Relaxed crystal structures

SrRuF6 (P-1), relaxed in r2SCAN:
{"group": "P-1", "cell": {"a": 4.637, "b": 4.672, "c": 4.894, "alpha": 97.51, "beta": 97.85, "gamma": 98.33}, "sites": [["Sr", "1a", 0, 0, 0], ["Ru", "1h", 0.5, 0.5, 0.5], ["F", "2i", 0.1634, 0.2628, 0.573], ["F", "2i", 0.2541, 0.5612, 0.1649], ["F", "2i", 0.4369, 0.8401, 0.7456]]}

Sr7NiRu8F48 (P1), relaxed in r2SCAN:
{"group": "P1", "cell": {"a": 9.707, "b": 9.448, "c": 10.567, "alpha": 67.67, "beta": 76.92, "gamma": 74.56}, "sites": [["Ni", "1a", 0.1224, 0.9346, 0.9958], ["Sr", "1a", 0.8495, 0.7425, 0.5336], ["Sr", "1a", 0.7561, 0.4941, 0.0151], ["Sr", "1a", 0.6599, 0.2633, 0.4774], ["Sr", "1a", 0.546, 0.0135, -0.0235], ["Sr", "1a", 0.3332, 0.751, 0.5316], ["Sr", "1a", 0.2733, 0.4648, 0.0103], ["Sr", "1a", 0.1235, 0.2829, 0.4678], ["Ru", "1a", 0.549, 0.1102, 0.276], ["Ru", "1a", 0.4402, 0.8825, 0.7446], ["Ru", "1a", 0.3558, 0.6273, 0.2316], ["Ru", "1a", 0.1603, 0.3416, 0.7831], ["Ru", "1a", 0.0433, 0.108, 0.2627], ["Ru", "1a", 0.9405, 0.9029, 0.75], ["Ru", "1a", 0.8653, 0.6652, 0.2105], ["Ru", "1a", 0.6719, 0.3973, 0.7472], ["F", "1a", 0.472, 0.9248, 0.3408], ["F", "1a", 0.3702, 0.6933, 0.8203], ["F", "1a", 0.6253, 0.3002, 0.2233], ["F", "1a", 0.5069, 0.0686, 0.6623], ["F", "1a", 0.6801, 0.0481, 0.1367], ["F", "1a", 0.5558, 0.8064, 0.6004], ["F", "1a", 0.415, 0.1804, 0.4112], ["F", "1a", 0.3258, 0.9562, 0.896], ["F", "1a", 0.6886, 0.0276, 0.4051], ["F", "1a", 0.5877, 0.8044, 0.8652], ["F", "1a", 0.4164, 0.1955, 0.1378], ["F", "1a", 0.2893, 0.9652, 0.6271], ["F", "1a", 0.2778, 0.4463, 0.2751], ["F", "1a", 0.0775, 0.1546, 0.8586], ["F", "1a", 0.4281, 0.8108, 0.1686], ["F", "1a", 0.2394, 0.5272, 0.726], ["F", "1a", 0.4841, 0.5683, 0.0836], ["F", "1a", 0.2772, 0.2879, 0.6318], ["F", "1a", 0.2235, 0.6823, 0.3792], ["F", "1a", 0.0426, 0.4084, 0.9276], ["F", "1a", 0.4821, 0.5234, 0.3726], ["F", "1a", 0.3115, 0.2492, 0.9028], ["F", "1a", 0.221, 0.7173, 0.094], ["F", "1a", 0.0236, 0.4488, 0.6491], ["F", "1a", -0.026, 0.9179, 0.3405], ["F", "1a", 0.8854, 0.7076, 0.8361], ["F", "1a", 0.1248, 0.2947, 0.2055], ["F", "1a", 0.9971, 0.0959, 0.6557], ["F", "1a", 0.1641, 0.0261, 0.1203], ["F", "1a", 0.0634, 0.8102, 0.6136], ["F", "1a", 0.9257, 0.1919, 0.4042], ["F", "1a", 0.8091, 0.9823, 0.8828], ["F", "1a", 0.184, 0.0181, 0.3861], ["F", "1a", 0.0923, 0.8421, 0.8669], ["F", "1a", 0.9048, 0.2165, 0.1433], ["F", "1a", 0.7954, 0.9644, 0.6292], ["F", "1a", 0.7859, 0.4777, 0.273], ["F", "1a", 0.6136, 0.2174, 0.7468], ["F", "1a", 0.9474, 0.8535, 0.124], ["F", "1a", 0.7332, 0.5752, 0.7531], ["F", "1a", 0.997, 0.5856, 0.0796], ["F", "1a", 0.7985, 0.3886, 0.5762], ["F", "1a", 0.7349, 0.7345, 0.3476], ["F", "1a", 0.5376, 0.4043, 0.9132], ["F", "1a", 0.992, 0.5703, 0.3548], ["F", "1a", 0.8036, 0.2843, 0.8701], ["F", "1a", 0.7212, 0.7421, 0.0858], ["F", "1a", 0.5318, 0.5163, 0.6271]]}

Sr7CuRu8F48 (P1), relaxed in r2SCAN:
{"group": "P1", "cell": {"a": 9.75, "b": 10.19, "c": 10.146, "alpha": 64.82, "beta": 76.8, "gamma": 69.79}, "sites": [["Cu", "1a", 0.0943, 1.0106, 0.9586], ["Sr", "1a", 0.8392, 0.766, 0.4977], ["Sr", "1a", 0.7694, 0.4997, -0.0137], ["Sr", "1a", 0.6083, 0.2484, 0.5111], ["Sr", "1a", 0.5281, -0.0149, 0.0065], ["Sr", "1a", 0.3917, 0.7271, 0.4999], ["Sr", "1a", 0.2648, 0.4812, -0.0025], ["Sr", "1a", 0.1294, 0.2844, 0.478], ["Ru", "1a", 0.5606, 0.1376, 0.2436], ["Ru", "1a", 0.4375, 0.8831, 0.741], ["Ru", "1a", 0.29, 0.6606, 0.2312], ["Ru", "1a", 0.1902, 0.3706, 0.7515], ["Ru", "1a", 0.0607, 0.1152, 0.2653], ["Ru", "1a", 0.9455, 0.8602, 0.7761], ["Ru", "1a", 0.7946, 0.6125, 0.265], ["Ru", "1a", 0.6984, 0.3659, 0.758], ["F", "1a", 0.5194, 0.9503, 0.2799], ["F", "1a", 0.3685, 0.7156, 0.7665], ["F", "1a", 0.6022, 0.3267, 0.2007], ["F", "1a", 0.5115, 0.0479, 0.7152], ["F", "1a", 0.7026, 0.092, 0.1016], ["F", "1a", 0.5517, 0.8406, 0.5726], ["F", "1a", 0.4122, 0.1892, 0.3872], ["F", "1a", 0.3328, 0.925, 0.9135], ["F", "1a", 0.6946, 0.0499, 0.3949], ["F", "1a", 0.5939, 0.7531, 0.8558], ["F", "1a", 0.4217, 0.2192, 0.0996], ["F", "1a", 0.2804, 1.0155, 0.6284], ["F", "1a", 0.2169, 0.4936, 0.2565], ["F", "1a", 0.1218, 0.2002, 0.782], ["F", "1a", 0.3706, 0.8179, 0.2085], ["F", "1a", 0.2624, 0.5376, 0.7188], ["F", "1a", 0.3996, 0.6191, 0.0678], ["F", "1a", 0.3135, 0.3292, 0.5848], ["F", "1a", 0.1825, 0.6874, 0.4025], ["F", "1a", 0.0685, 0.4149, 0.9157], ["F", "1a", 0.4447, 0.5269, 0.3583], ["F", "1a", 0.3421, 0.2413, 0.8718], ["F", "1a", 0.126, 0.8041, 0.1143], ["F", "1a", 0.0411, 0.4969, 0.6277], ["F", "1a", -0.02, 0.9494, 0.3242], ["F", "1a", 0.8866, 0.7056, 0.7569], ["F", "1a", 0.1437, 0.282, 0.2184], ["F", "1a", 1.001, 0.0111, 0.8067], ["F", "1a", 0.149, 0.0834, 0.082], ["F", "1a", 0.0942, 0.8442, 0.6257], ["F", "1a", 0.9763, 0.1589, 0.4376], ["F", "1a", 0.7899, 0.8735, 0.9231], ["F", "1a", 0.2275, -0.014, 0.3652], ["F", "1a", 0.0855, 0.719, 0.913], ["F", "1a", 0.897, 0.2507, 0.1672], ["F", "1a", 0.8064, 0.9967, 0.633], ["F", "1a", 0.7527, 0.4248, 0.3381], ["F", "1a", 0.6456, 0.1824, 0.8064], ["F", "1a", 0.8318, 0.7972, 0.2077], ["F", "1a", 0.745, 0.5535, 0.7108], ["F", "1a", 0.9244, 0.552, 0.1129], ["F", "1a", 0.8448, 0.3111, 0.6199], ["F", "1a", 0.6641, 0.6661, 0.4231], ["F", "1a", 0.551, 0.4257, 0.8967], ["F", "1a", 0.9437, 0.5369, 0.3992], ["F", "1a", 0.8393, 0.2862, 0.8978], ["F", "1a", 0.647, 0.6913, 0.1285], ["F", "1a", 0.5512, 0.4497, 0.6176]]}

Sr7RhRu8F48 (P1), relaxed in r2SCAN:
{"group": "P1", "cell": {"a": 9.602, "b": 10.168, "c": 10.31, "alpha": 68.8, "beta": 72.45, "gamma": 67.59}, "sites": [["Rh", "1a", 0.0175, 0.9198, 1.0202], ["Sr", "1a", 0.8499, 0.7376, 0.5079], ["Sr", "1a", 0.7584, 0.5213, -0.0307], ["Sr", "1a", 0.6368, 0.2336, 0.5072], ["Sr", "1a", 0.4882, 0.0047, -0.0073], ["Sr", "1a", 0.375, 0.7834, 0.4753], ["Sr", "1a", 0.2513, 0.468, 0.0176], ["Sr", "1a", 0.1361, 0.2705, 0.4907], ["Ru", "1a", 0.5833, 0.1119, 0.2419], ["Ru", "1a", 0.4084, 0.8877, 0.7529], ["Ru", "1a", 0.3099, 0.6337, 0.2453], ["Ru", "1a", 0.2054, 0.3945, 0.7227], ["Ru", "1a", 0.0604, 0.1433, 0.2255], ["Ru", "1a", 0.9284, 0.8678, 0.7637], ["Ru", "1a", 0.8037, 0.6123, 0.2572], ["Ru", "1a", 0.6972, 0.3638, 0.7516], ["F", "1a", 0.532, 0.9414, 0.2452], ["F", "1a", 0.3585, 0.7164, 0.7843], ["F", "1a", 0.6174, 0.2841, 0.2497], ["F", "1a", 0.47, 0.056, 0.7209], ["F", "1a", 0.7465, 0.0794, 0.0892], ["F", "1a", 0.5551, 0.8389, 0.5879], ["F", "1a", 0.4177, 0.1408, 0.3945], ["F", "1a", 0.262, 0.9364, 0.9197], ["F", "1a", 0.7177, 0.0049, 0.3803], ["F", "1a", 0.5555, 0.7834, 0.8796], ["F", "1a", 0.4431, 0.2171, 0.1075], ["F", "1a", 0.2663, 0.9952, 0.622], ["F", "1a", 0.2669, 0.4482, 0.2859], ["F", "1a", 0.1509, 0.2238, 0.766], ["F", "1a", 0.3537, 0.8182, 0.1981], ["F", "1a", 0.2564, 0.5711, 0.6674], ["F", "1a", 0.4701, 0.5684, 0.1035], ["F", "1a", 0.3459, 0.3304, 0.5588], ["F", "1a", 0.1416, 0.703, 0.3829], ["F", "1a", 0.0656, 0.4502, 0.8878], ["F", "1a", 0.4402, 0.5652, 0.381], ["F", "1a", 0.3532, 0.3035, 0.8482], ["F", "1a", 0.1757, 0.6999, 0.1084], ["F", "1a", 0.0534, 0.4851, 0.6004], ["F", "1a", 0.0195, 0.9802, 0.2017], ["F", "1a", 0.8789, 0.7041, 0.7513], ["F", "1a", 0.1161, 0.3012, 0.2425], ["F", "1a", 0.9716, 0.0227, 0.8012], ["F", "1a", 0.2177, 0.1341, 0.0638], ["F", "1a", 0.0874, 0.8511, 0.6061], ["F", "1a", 0.9111, 0.1518, 0.3936], ["F", "1a", 0.767, 0.8827, 0.9203], ["F", "1a", 0.2075, 0.0178, 0.3485], ["F", "1a", 0.065, 0.7492, 0.898], ["F", "1a", 0.91, 0.2762, 0.1147], ["F", "1a", 0.7887, 0.9786, 0.6309], ["F", "1a", 0.7523, 0.4368, 0.3243], ["F", "1a", 0.6518, 0.1798, 0.7962], ["F", "1a", 0.86, 0.7895, 0.1999], ["F", "1a", 0.7374, 0.5525, 0.7065], ["F", "1a", 0.9451, 0.5528, 0.0962], ["F", "1a", 0.8558, 0.2924, 0.5992], ["F", "1a", 0.6629, 0.6786, 0.4183], ["F", "1a", 0.5412, 0.437, 0.9022], ["F", "1a", 0.951, 0.5306, 0.3828], ["F", "1a", 0.8352, 0.2939, 0.8737], ["F", "1a", 0.6592, 0.6936, 0.1314], ["F", "1a", 0.5627, 0.4449, 0.6219]]}

Sr7RhRu8F48 (P1), relaxed in r2SCANh:
{"group": "P1", "cell": {"a": 9.591, "b": 10.161, "c": 10.314, "alpha": 68.82, "beta": 72.24, "gamma": 67.43}, "sites": [["Rh", "1a", 0.0147, 0.918, 1.0224], ["Sr", "1a", 0.849, 0.7376, 0.5094], ["Sr", "1a", 0.7587, 0.5223, -0.0306], ["Sr", "1a", 0.6359, 0.234, 0.5084], ["Sr", "1a", 0.4865, 0.0049, -0.0063], ["Sr", "1a", 0.3738, 0.7846, 0.4765], ["Sr", "1a", 0.25, 0.4666, 0.0196], ["Sr", "1a", 0.136, 0.2719, 0.4914], ["Ru", "1a", 0.5838, 0.1109, 0.2425], ["Ru", "1a", 0.4062, 0.8894, 0.7536], ["Ru", "1a", 0.3101, 0.634, 0.2453], ["Ru", "1a", 0.2047, 0.3964, 0.7227], ["Ru", "1a", 0.0592, 0.1441, 0.2263], ["Ru", "1a", 0.9268, 0.8689, 0.7648], ["Ru", "1a", 0.8036, 0.6121, 0.2584], ["Ru", "1a", 0.6957, 0.3648, 0.7522], ["F", "1a", 0.5321, 0.9419, 0.2447], ["F", "1a", 0.3552, 0.7204, 0.7826], ["F", "1a", 0.6178, 0.2814, 0.2521], ["F", "1a", 0.4685, 0.0559, 0.7232], ["F", "1a", 0.7465, 0.0781, 0.0895], ["F", "1a", 0.5541, 0.8397, 0.5898], ["F", "1a", 0.4174, 0.1408, 0.3936], ["F", "1a", 0.2578, 0.9389, 0.9192], ["F", "1a", 0.7168, 0.003, 0.3806], ["F", "1a", 0.5516, 0.7845, 0.8811], ["F", "1a", 0.4447, 0.2171, 0.1081], ["F", "1a", 0.2658, 0.9974, 0.6221], ["F", "1a", 0.2668, 0.4491, 0.2867], ["F", "1a", 0.149, 0.2271, 0.7656], ["F", "1a", 0.3536, 0.8182, 0.1967], ["F", "1a", 0.2563, 0.5717, 0.6674], ["F", "1a", 0.472, 0.5665, 0.106], ["F", "1a", 0.3457, 0.3308, 0.5599], ["F", "1a", 0.1402, 0.7046, 0.3806], ["F", "1a", 0.0645, 0.4531, 0.8867], ["F", "1a", 0.4375, 0.5679, 0.3819], ["F", "1a", 0.3513, 0.3048, 0.848], ["F", "1a", 0.1783, 0.6991, 0.107], ["F", "1a", 0.0538, 0.4874, 0.6004], ["F", "1a", 0.0184, 0.9822, 0.2011], ["F", "1a", 0.8773, 0.7062, 0.7518], ["F", "1a", 0.1152, 0.3003, 0.245], ["F", "1a", 0.9692, 0.023, 0.8028], ["F", "1a", 0.2171, 0.1362, 0.0655], ["F", "1a", 0.0864, 0.852, 0.6083], ["F", "1a", 0.9088, 0.1523, 0.3928], ["F", "1a", 0.7646, 0.8836, 0.9205], ["F", "1a", 0.2056, 0.0169, 0.3489], ["F", "1a", 0.0613, 0.7498, 0.8997], ["F", "1a", 0.9099, 0.2784, 0.1152], ["F", "1a", 0.7886, 0.9803, 0.6318], ["F", "1a", 0.751, 0.4384, 0.3265], ["F", "1a", 0.6502, 0.1819, 0.7964], ["F", "1a", 0.8597, 0.7886, 0.2016], ["F", "1a", 0.7368, 0.5524, 0.7074], ["F", "1a", 0.9457, 0.5515, 0.0987], ["F", "1a", 0.8561, 0.2932, 0.6011], ["F", "1a", 0.6624, 0.6802, 0.4183], ["F", "1a", 0.5373, 0.4391, 0.9006], ["F", "1a", 0.9499, 0.5315, 0.3837], ["F", "1a", 0.8307, 0.2957, 0.8758], ["F", "1a", 0.6604, 0.6923, 0.1328], ["F", "1a", 0.5637, 0.4451, 0.6215]]}

Sr7GaRu8F48 (P1), relaxed in r2SCAN:
{"group": "P1", "cell": {"a": 9.507, "b": 9.859, "c": 10.556, "alpha": 69.94, "beta": 70.54, "gamma": 73.85}, "sites": [["Ga", "1a", -0.054, 1.1396, 0.9387], ["Sr", "1a", 0.8645, 0.7717, 0.4711], ["Sr", "1a", 0.7366, 0.5594, -0.0277], ["Sr", "1a", 0.6294, 0.2135, 0.5228], ["Sr", "1a", 0.5249, -0.0348, 0.0265], ["Sr", "1a", 0.3587, 0.7846, 0.4764], ["Sr", "1a", 0.2478, 0.5462, -0.0257], ["Sr", "1a", 0.1353, 0.2224, 0.5005], ["Ru", "1a", 0.6161, 0.133, 0.2202], ["Ru", "1a", 0.4283, 0.8876, 0.75], ["Ru", "1a", 0.291, 0.6155, 0.2705], ["Ru", "1a", 0.191, 0.3853, 0.7415], ["Ru", "1a", 0.1086, 0.1249, 0.2146], ["Ru", "1a", 0.938, 0.8778, 0.752], ["Ru", "1a", 0.7845, 0.6133, 0.2755], ["Ru", "1a", 0.691, 0.375, 0.7454], ["F", "1a", 0.5446, 0.9469, 0.278], ["F", "1a", 0.3889, 0.7131, 0.7302], ["F", "1a", 0.6803, 0.3207, 0.151], ["F", "1a", 0.4783, 0.0581, 0.7664], ["F", "1a", 0.7776, 0.0597, 0.0544], ["F", "1a", 0.6026, 0.8842, 0.5951], ["F", "1a", 0.4691, 0.1931, 0.3774], ["F", "1a", 0.2582, 0.8862, 0.9002], ["F", "1a", 0.7454, 0.0512, 0.3477], ["F", "1a", 0.5473, 0.778, 0.8853], ["F", "1a", 0.485, 0.2008, 0.1007], ["F", "1a", 0.3143, 0.9973, 0.6108], ["F", "1a", 0.235, 0.426, 0.3207], ["F", "1a", 0.1358, 0.1836, 0.8335], ["F", "1a", 0.3507, 0.8058, 0.2255], ["F", "1a", 0.2435, 0.5746, 0.6585], ["F", "1a", 0.4344, 0.5604, 0.107], ["F", "1a", 0.3356, 0.2988, 0.5973], ["F", "1a", 0.1424, 0.6775, 0.4293], ["F", "1a", 0.0388, 0.4649, 0.8865], ["F", "1a", 0.4246, 0.5454, 0.3847], ["F", "1a", 0.3211, 0.3418, 0.856], ["F", "1a", 0.1558, 0.6901, 0.1563], ["F", "1a", 0.0558, 0.4165, 0.6335], ["F", "1a", 0.0452, 0.9438, 0.2919], ["F", "1a", 0.8981, 0.7151, 0.7133], ["F", "1a", 0.1619, 0.312, 0.1384], ["F", "1a", 0.9707, 0.053, 0.8002], ["F", "1a", 0.2576, 0.0661, 0.0586], ["F", "1a", 0.0966, 0.9137, 0.5763], ["F", "1a", 0.9642, 0.1912, 0.3723], ["F", "1a", 0.7774, 0.8402, 0.9232], ["F", "1a", 0.2462, 0.0667, 0.3309], ["F", "1a", 0.0763, 0.7535, 0.8562], ["F", "1a", 0.9666, 0.1785, 0.0904], ["F", "1a", 0.8007, 1.0006, 0.6414], ["F", "1a", 0.7234, 0.4301, 0.3423], ["F", "1a", 0.6418, 0.1858, 0.8336], ["F", "1a", 0.8471, 0.7943, 0.2187], ["F", "1a", 0.7513, 0.5591, 0.6691], ["F", "1a", 0.9241, 0.5567, 0.1121], ["F", "1a", 0.8398, 0.288, 0.6016], ["F", "1a", 0.6419, 0.681, 0.4352], ["F", "1a", 0.5463, 0.4617, 0.89], ["F", "1a", 0.9268, 0.5432, 0.3891], ["F", "1a", 0.8351, 0.323, 0.8717], ["F", "1a", 0.6405, 0.69, 0.1588], ["F", "1a", 0.5563, 0.4198, 0.6318]]}

Sr7MgRu8F48 (P1), relaxed in r2SCAN:
{"group": "P1", "cell": {"a": 9.549, "b": 10.263, "c": 10.157, "alpha": 65.54, "beta": 76.5, "gamma": 70.57}, "sites": [["Mg", "1a", 0.1089, 1.0085, 0.951], ["Sr", "1a", 0.8547, 0.7616, 0.5026], ["Sr", "1a", 0.7397, 0.5061, -0.0001], ["Sr", "1a", 0.6576, 0.2246, 0.526], ["Sr", "1a", 0.5271, -0.0109, 0.0096], ["Sr", "1a", 0.3776, 0.7427, 0.4968], ["Sr", "1a", 0.269, 0.4776, 0.003], ["Sr", "1a", 0.1224, 0.2887, 0.4809], ["Ru", "1a", 0.5538, 0.1389, 0.2468], ["Ru", "1a", 0.4407, 0.8876, 0.7367], ["Ru", "1a", 0.2845, 0.6649, 0.2342], ["Ru", "1a", 0.197, 0.3695, 0.7502], ["Ru", "1a", 0.0495, 0.1259, 0.2618], ["Ru", "1a", 0.9525, 0.8455, 0.7832], ["Ru", "1a", 0.7889, 0.6205, 0.2647], ["Ru", "1a", 0.6995, 0.3672, 0.7602], ["F", "1a", 0.5168, 0.9502, 0.2835], ["F", "1a", 0.3753, 0.7188, 0.7616], ["F", "1a", 0.5899, 0.3296, 0.2029], ["F", "1a", 0.5127, 0.0535, 0.7129], ["F", "1a", 0.701, 0.0952, 0.103], ["F", "1a", 0.5597, 0.8462, 0.571], ["F", "1a", 0.3979, 0.1864, 0.3864], ["F", "1a", 0.3243, 0.9318, 0.91], ["F", "1a", 0.6907, 0.0583, 0.3938], ["F", "1a", 0.5951, 0.7656, 0.8542], ["F", "1a", 0.4148, 0.2128, 0.1035], ["F", "1a", 0.2811, 1.0123, 0.627], ["F", "1a", 0.2165, 0.4953, 0.2601], ["F", "1a", 0.1279, 0.1972, 0.7816], ["F", "1a", 0.3592, 0.8286, 0.2092], ["F", "1a", 0.2672, 0.5372, 0.7189], ["F", "1a", 0.4038, 0.6214, 0.0668], ["F", "1a", 0.3182, 0.3312, 0.5808], ["F", "1a", 0.1689, 0.6958, 0.4102], ["F", "1a", 0.0772, 0.4087, 0.9183], ["F", "1a", 0.4354, 0.541, 0.3542], ["F", "1a", 0.3541, 0.2442, 0.8642], ["F", "1a", 0.1295, 0.8079, 0.1165], ["F", "1a", 0.0407, 0.4872, 0.6326], ["F", "1a", -0.0274, 0.958, 0.3142], ["F", "1a", 0.8957, 0.6865, 0.7717], ["F", "1a", 0.1312, 0.2927, 0.2222], ["F", "1a", 1.0051, 0.0033, 0.8101], ["F", "1a", 0.1415, 0.0906, 0.0792], ["F", "1a", 0.1031, 0.8312, 0.6294], ["F", "1a", 0.9532, 0.1675, 0.436], ["F", "1a", 0.792, 0.8691, 0.926], ["F", "1a", 0.2146, 0.0016, 0.3651], ["F", "1a", 0.0963, 0.7196, 0.9188], ["F", "1a", 0.886, 0.2582, 0.1626], ["F", "1a", 0.8143, 0.9649, 0.6348], ["F", "1a", 0.741, 0.4371, 0.3312], ["F", "1a", 0.6592, 0.1775, 0.8066], ["F", "1a", 0.8324, 0.8007, 0.2101], ["F", "1a", 0.7368, 0.5574, 0.7118], ["F", "1a", 0.9162, 0.5613, 0.1092], ["F", "1a", 0.8475, 0.307, 0.6143], ["F", "1a", 0.658, 0.6702, 0.4256], ["F", "1a", 0.5507, 0.4277, 0.9069], ["F", "1a", 0.9402, 0.542, 0.3976], ["F", "1a", 0.8404, 0.2898, 0.8927], ["F", "1a", 0.6373, 0.7013, 0.1316], ["F", "1a", 0.5569, 0.4464, 0.6251]]}

Sr7MnRu8F48 (P1), relaxed in r2SCAN:
{"group": "P1", "cell": {"a": 9.675, "b": 9.959, "c": 10.141, "alpha": 66.26, "beta": 75.12, "gamma": 69.8}, "sites": [["Mn", "1a", 0.0948, 0.9765, 0.9462], ["Sr", "1a", 0.8591, 0.7486, 0.5082], ["Sr", "1a", 0.7435, 0.5064, -0.0027], ["Sr", "1a", 0.6412, 0.2497, 0.4988], ["Sr", "1a", 0.5177, -0.0056, 0.0055], ["Sr", "1a", 0.3846, 0.7507, 0.4906], ["Sr", "1a", 0.2447, 0.4854, 0.0078], ["Sr", "1a", 0.117, 0.265, 0.4911], ["Ru", "1a", 0.553, 0.1355, 0.2512], ["Ru", "1a", 0.446, 0.8784, 0.7382], ["Ru", "1a", 0.3067, 0.6401, 0.2447], ["Ru", "1a", 0.1901, 0.369, 0.7522], ["Ru", "1a", 0.0446, 0.1179, 0.2539], ["Ru", "1a", 0.9431, 0.8668, 0.7616], ["Ru", "1a", 0.8099, 0.6259, 0.249], ["Ru", "1a", 0.6891, 0.3703, 0.7574], ["F", "1a", 0.5146, 0.9445, 0.2816], ["F", "1a", 0.394, 0.698, 0.7842], ["F", "1a", 0.5935, 0.3252, 0.2201], ["F", "1a", 0.4947, 0.0608, 0.6924], ["F", "1a", 0.6868, 0.1003, 0.0916], ["F", "1a", 0.5679, 0.837, 0.5691], ["F", "1a", 0.4098, 0.1729, 0.4079], ["F", "1a", 0.3267, 0.9192, 0.9132], ["F", "1a", 0.7004, 0.0473, 0.3837], ["F", "1a", 0.601, 0.7796, 0.8618], ["F", "1a", 0.4013, 0.2204, 0.1241], ["F", "1a", 0.286, 0.9761, 0.6181], ["F", "1a", 0.248, 0.4598, 0.2724], ["F", "1a", 0.1446, 0.1842, 0.7724], ["F", "1a", 0.3668, 0.8181, 0.2122], ["F", "1a", 0.2407, 0.5501, 0.7302], ["F", "1a", 0.4293, 0.6048, 0.0779], ["F", "1a", 0.3249, 0.3414, 0.5882], ["F", "1a", 0.1845, 0.6718, 0.4135], ["F", "1a", 0.0544, 0.3981, 0.9156], ["F", "1a", 0.4634, 0.5313, 0.3683], ["F", "1a", 0.3414, 0.2607, 0.8804], ["F", "1a", 0.1463, 0.7598, 0.1254], ["F", "1a", 0.0374, 0.4723, 0.6248], ["F", "1a", -0.0133, 0.9345, 0.3132], ["F", "1a", 0.9001, 0.6843, 0.7759], ["F", "1a", 0.1101, 0.2989, 0.2122], ["F", "1a", 0.9881, 0.0463, 0.7558], ["F", "1a", 0.1403, 0.0736, 0.0733], ["F", "1a", 0.0872, 0.8407, 0.6035], ["F", "1a", 0.9438, 0.1614, 0.4302], ["F", "1a", 0.7973, 0.8938, 0.9178], ["F", "1a", 0.2118, 0.0086, 0.3547], ["F", "1a", 0.0983, 0.7751, 0.8892], ["F", "1a", 0.8821, 0.2397, 0.1534], ["F", "1a", 0.7953, 0.9628, 0.6294], ["F", "1a", 0.7683, 0.4377, 0.2983], ["F", "1a", 0.6418, 0.1839, 0.7878], ["F", "1a", 0.845, 0.8118, 0.2048], ["F", "1a", 0.7321, 0.5596, 0.7228], ["F", "1a", 0.9404, 0.5812, 0.081], ["F", "1a", 0.8237, 0.3278, 0.5909], ["F", "1a", 0.6784, 0.6609, 0.4196], ["F", "1a", 0.5528, 0.4161, 0.9214], ["F", "1a", 0.9622, 0.5382, 0.3763], ["F", "1a", 0.8399, 0.2778, 0.8755], ["F", "1a", 0.6543, 0.7098, 0.1251], ["F", "1a", 0.5378, 0.4691, 0.6343]]}

Sr7CaRu8F48 (P-1), relaxed in r2SCAN:
{"group": "P-1", "cell": {"a": 9.773, "b": 9.947, "c": 10.006, "alpha": 66.64, "beta": 72.2, "gamma": 68.2}, "sites": [["Sr", "1a", 0, 0, 0], ["Sr", "2i", 0.1245, 0.2495, 0.5006], ["Sr", "2i", 0.2508, 0.4992, 0.9991], ["Sr", "2i", 0.3747, 0.7503, 0.4999], ["Ca", "1d", 0.5, 0, 0], ["Ru", "2i", 0.0678, 0.124, 0.248], ["Ru", "2i", 0.1893, 0.3745, 0.7487], ["Ru", "2i", 0.3134, 0.6258, 0.2485], ["Ru", "2i", 0.4351, 0.8772, 0.7541], ["F", "2i", 0.0209, 0.9392, 0.2781], ["F", "2i", 0.0362, 0.4675, 0.6265], ["F", "2i", 0.0504, 0.4114, 0.9173], ["F", "2i", 0.0731, 0.8417, 0.5832], ["F", "2i", 0.0844, 0.7825, 0.8748], ["F", "2i", 0.1131, 0.3096, 0.2187], ["F", "2i", 0.1421, 0.1892, 0.7811], ["F", "2i", 0.16, 0.714, 0.1275], ["F", "2i", 0.1752, 0.6617, 0.4182], ["F", "2i", 0.2101, 0.0904, 0.08], ["F", "2i", 0.2182, 0.0301, 0.3731], ["F", "2i", 0.2345, 0.561, 0.717], ["F", "2i", 0.2689, 0.4382, 0.2835], ["F", "2i", 0.2847, 0.9669, 0.6291], ["F", "2i", 0.2927, 0.9085, 0.9219], ["F", "2i", 0.3278, 0.3383, 0.5791], ["F", "2i", 0.3415, 0.282, 0.8708], ["F", "2i", 0.3606, 0.8127, 0.2105], ["F", "2i", 0.3921, 0.691, 0.78], ["F", "2i", 0.4168, 0.2098, 0.1187], ["F", "2i", 0.4234, 0.1544, 0.4149], ["F", "2i", 0.4516, 0.5892, 0.0795], ["F", "2i", 0.465, 0.536, 0.3719], ["F", "2i", 0.478, 0.062, 0.7315]]}

Sr7AgRu8F48 (P-1), relaxed in r2SCAN:
{"group": "P-1", "cell": {"a": 9.426, "b": 10.02, "c": 10.173, "alpha": 67.05, "beta": 74.24, "gamma": 70.2}, "sites": [["Ag", "1a", 0, 0, 0], ["Sr", "1d", 0.5, 0, 0], ["Sr", "2i", 0.1199, 0.2551, 0.4984], ["Sr", "2i", 0.2559, 0.4895, 0.0041], ["Sr", "2i", 0.3734, 0.7555, 0.4946], ["Ru", "2i", 0.0609, 0.1257, 0.2461], ["Ru", "2i", 0.1901, 0.3734, 0.7478], ["Ru", "2i", 0.3101, 0.6257, 0.249], ["Ru", "2i", 0.434, 0.8749, 0.7493], ["F", "2i", 0.0135, 0.9431, 0.2818], ["F", "2i", 0.0337, 0.464, 0.6257], ["F", "2i", 0.056, 0.4147, 0.9166], ["F", "2i", 0.071, 0.8393, 0.582], ["F", "2i", 0.0952, 0.7657, 0.8661], ["F", "2i", 0.1103, 0.3079, 0.2177], ["F", "2i", 0.1479, 0.1912, 0.7859], ["F", "2i", 0.156, 0.7155, 0.1344], ["F", "2i", 0.1761, 0.6668, 0.4189], ["F", "2i", 0.1976, 0.0906, 0.0787], ["F", "2i", 0.2171, 0.0256, 0.3624], ["F", "2i", 0.2339, 0.558, 0.7044], ["F", "2i", 0.2677, 0.4373, 0.2829], ["F", "2i", 0.2822, 0.9663, 0.6218], ["F", "2i", 0.2955, 0.9053, 0.9124], ["F", "2i", 0.325, 0.3361, 0.5764], ["F", "2i", 0.3456, 0.2849, 0.8709], ["F", "2i", 0.3551, 0.8123, 0.2146], ["F", "2i", 0.3913, 0.6893, 0.7746], ["F", "2i", 0.4111, 0.215, 0.1267], ["F", "2i", 0.4236, 0.1563, 0.4144], ["F", "2i", 0.4446, 0.5859, 0.0793], ["F", "2i", 0.4648, 0.5336, 0.367], ["F", "2i", 0.4799, 0.0602, 0.7211]]}
